Relaxed crystal structures

MgCdSe4 (P21/c), relaxed in r2SCAN+rVV10:
{"group": "P2_1/c", "cell": {"a": 6.538, "b": 6.539, "c": 6.536, "beta": 90.77}, "sites": [["Mg", "2a", 0, 0, 0], ["Cd", "2d", 0.5, 0, 0.5], ["Se", "4e", 0.3865, 0.4016, 0.3975], ["Se", "4e", 0.0954, 0.6107, 0.8928]]}

MgCdSe4 (R-3), relaxed in r2SCAN+rVV10:
{"group": "R-3", "cell": {"a": 9.249, "c": 22.683}, "sites": [["Mg", "3a", 0, 0, 0], ["Mg", "9e", 0.5, 0, 0], ["Cd", "3b", 0, 0, 0.5], ["Cd", "9d", 0.5, 0, 0.5], ["Se", "6c", 0, 0, 0.1991], ["Se", "6c", 0, 0, 0.3038], ["Se", "18f", 0.7355, 0.7653, 0.0629], ["Se", "18f", 0.5959, 0.9047, 0.098]]}

Mg3Cd5Se16 (R-3), relaxed in r2SCAN+rVV10:
{"group": "R-3", "cell": {"a": 9.271, "c": 22.822}, "sites": [["Cd", "3a", 0, 0, 0], ["Mg", "9d", 0.5, 0, 0.5], ["Cd", "3b", 0, 0, 0.5], ["Cd", "9e", 0.5, 0, 0], ["Se", "6c", 0, 0, 0.1968], ["Se", "6c", 0, 0, 0.3009], ["Se", "18f", 0.7384, 0.7621, 0.069], ["Se", "18f", 0.6038, 0.9076, 0.1018]]}

MgSb2Se4 (R-3m), relaxed in r2SCAN:
{"group": "R-3m", "cell": {"a": 4.018, "c": 39.567}, "sites": [["Mg", "3a", 0, 0, 0], ["Sb", "6c", 0, 0, 0.4207], ["Se", "6c", 0, 0, 0.1259], ["Se", "6c", 0, 0, 0.2956]]}

Mg5Hg3Se16 (R-3), relaxed in r2SCAN+rVV10:
{"group": "R-3", "cell": {"a": 9.279, "c": 22.565}, "sites": [["Mg", "3a", 0, 0, 0], ["Mg", "9d", 0.5, 0, 0.5], ["Mg", "3b", 0, 0, 0.5], ["Hg", "9e", 0.5, 0, 0], ["Se", "6c", 0, 0, 0.1965], ["Se", "6c", 0, 0, 0.3011], ["Se", "18f", 0.7468, 0.7709, 0.0675], ["Se", "18f", 0.6002, 0.8989, 0.1061]]}

Mg3Cd5Se16 (P1), relaxed in r2SCAN+rVV10:
{"group": "P1", "cell": {"a": 9.276, "b": 9.297, "c": 6.562, "alpha": 89.75, "beta": 90.01, "gamma": 89.99}, "sites": [["Mg", "1a", 0, 0, 0], ["Mg", "1a", 0.2446, 0.2475, 0.499], ["Mg", "1a", 0.2458, 0.7496, 0.5009], ["Cd", "1a", 0.4945, 0.4967, -0.0005], ["Cd", "1a", 0.4936, -0.0016, 0.0036], ["Cd", "1a", 0.0011, 0.4981, -0.0038], ["Cd", "1a", 0.7501, 0.7498, 0.5017], ["Cd", "1a", 0.7487, 0.2474, 0.4977], ["Se", "1a", 0.3862, -0.0008, 0.4027], ["Se", "1a", 0.5987, -0.0026, 0.6037], ["Se", "1a", 0.3465, 0.2479, 0.8889], ["Se", "1a", 0.6447, 0.7476, 0.1034], ["Se", "1a", 0.7532, 0.1415, 0.1009], ["Se", "1a", 0.2399, 0.8512, 0.8894], ["Se", "1a", 0.4906, 0.6038, 0.5999], ["Se", "1a", 0.4896, 0.3914, 0.4003], ["Se", "1a", 0.8951, 0.4995, 0.3971], ["Se", "1a", 0.1085, 0.4979, 0.5959], ["Se", "1a", 0.8556, 0.7564, 0.9], ["Se", "1a", 0.1428, 0.2419, 0.1075], ["Se", "1a", 0.247, 0.6497, 0.1128], ["Se", "1a", 0.7486, 0.3515, 0.8957], ["Se", "1a", 0.0038, 0.1016, 0.608], ["Se", "1a", 0.0051, 0.8971, 0.391]]}
